Relaxed structures from a DFT study of rutile TiO2 with 1 Ge for Ti in 8 formula units; (110) film clamped to the lattice of IrO2

They can include metastable forms, forms that only their symmetry keeps from distorting, and reference structures, such as a clean host or a free molecule. Many lattices were held, and may come from another functional. Learned potentials proposed many of the starting structures, and made any amorphous part.

A crystal, started in the rutile structure (GeTi7O16), relaxed in PBEsol while clamped as a (110) film:
{"group": "Cm", "cell": {"a": 14.087, "b": 6.309, "c": 6.333, "beta": 116.41}, "sites": [["Ge", "2a", 0.1229, 0.5, 0.12], ["O", "2a", 0.0019, 0, 0.6959], ["O", "2a", 0.0062, 0.5, 0.8124], ["O", "2a", 0.0065, 0, 0.3089], ["O", "2a", 0.0124, 0.5, 0.2116], ["O", "2a", 0.2486, 0.5, 0.4438], ["O", "2a", 0.2491, 0.5, 0.0594], ["O", "2a", 0.254, 0, 0.5535], ["O", "2a", 0.2593, 0, 0.9518], ["O", "4b", 0.1295, 0.1999, 0.1243], ["O", "4b", 0.1305, 0.3018, 0.6351], ["O", "4b", 0.3786, 0.305, 0.8783], ["O", "4b", 0.3798, 0.198, 0.38], ["Ti", "2a", 0.1175, 0, 0.6119], ["Ti", "2a", 0.2396, 0.5, 0.7514], ["Ti", "2a", 0.24, 0, 0.2257], ["Ti", "2a", 0.3687, 0, 0.8462], ["Ti", "2a", 0.3694, 0.5, 0.3923], ["Ti", "2a", 0.4892, 0.5, 0.9927], ["Ti", "2a", 0.492, 0, 0.4835]]}

A crystal, started in the rutile structure (GeTi7O16), relaxed in r2SCAN+rVV10 while clamped as a (110) film:
{"group": "Cm", "cell": {"a": 14.112, "b": 6.317, "c": 6.318, "beta": 116.38}, "sites": [["Ge", "2a", 0.1238, 0.5, 0.1213], ["O", "2a", 0.0018, 0, 0.6964], ["O", "2a", 0.0056, 0, 0.3094], ["O", "2a", 0.0065, 0.5, 0.8124], ["O", "2a", 0.0117, 0.5, 0.2088], ["O", "2a", 0.2479, 0.5, 0.0574], ["O", "2a", 0.2485, 0.5, 0.4423], ["O", "2a", 0.2548, 0, 0.5551], ["O", "2a", 0.257, 0, 0.9495], ["O", "4b", 0.1289, 0.2003, 0.1252], ["O", "4b", 0.1298, 0.3021, 0.6327], ["O", "4b", 0.3781, 0.305, 0.8787], ["O", "4b", 0.3794, 0.1976, 0.3782], ["Ti", "2a", 0.1193, 0, 0.6171], ["Ti", "2a", 0.2401, 0.5, 0.7497], ["Ti", "2a", 0.2402, 0, 0.2279], ["Ti", "2a", 0.3706, 0, 0.8501], ["Ti", "2a", 0.3706, 0.5, 0.3898], ["Ti", "2a", 0.4901, 0.5, 0.9955], ["Ti", "2a", 0.4926, 0, 0.484]]}

A crystal, started in the rutile structure (GeTi7O16), relaxed in LDA while clamped as a (110) film:
{"group": "Cm", "cell": {"a": 14.008, "b": 6.273, "c": 6.262, "beta": 116.3}, "sites": [["Ge", "2a", 0.3772, 0, 0.878], ["O", "2a", 0.2426, 0.5, 0.0496], ["O", "2a", 0.2477, 0.5, 0.4461], ["O", "2a", 0.2522, 0, 0.9411], ["O", "2a", 0.2531, 0, 0.5576], ["O", "2a", 0.4897, 0, 0.7908], ["O", "2a", 0.4945, 0, 0.1872], ["O", "2a", 0.4961, 0.5, 0.691], ["O", "2a", 0.4989, 0.5, 0.3036], ["O", "4b", 0.1221, 0.3026, 0.6201], ["O", "4b", 0.1232, 0.195, 0.1232], ["O", "4b", 0.3715, 0.1979, 0.3666], ["O", "4b", 0.3723, 0.3003, 0.8754], ["Ti", "2a", 0.0092, 0.5, 0.5154], ["Ti", "2a", 0.0116, 0, 0.0065], ["Ti", "2a", 0.1299, 0, 0.6061], ["Ti", "2a", 0.131, 0.5, 0.1513], ["Ti", "2a", 0.2611, 0.5, 0.7728], ["Ti", "2a", 0.2613, 0, 0.2496], ["Ti", "2a", 0.3817, 0.5, 0.3865]]}
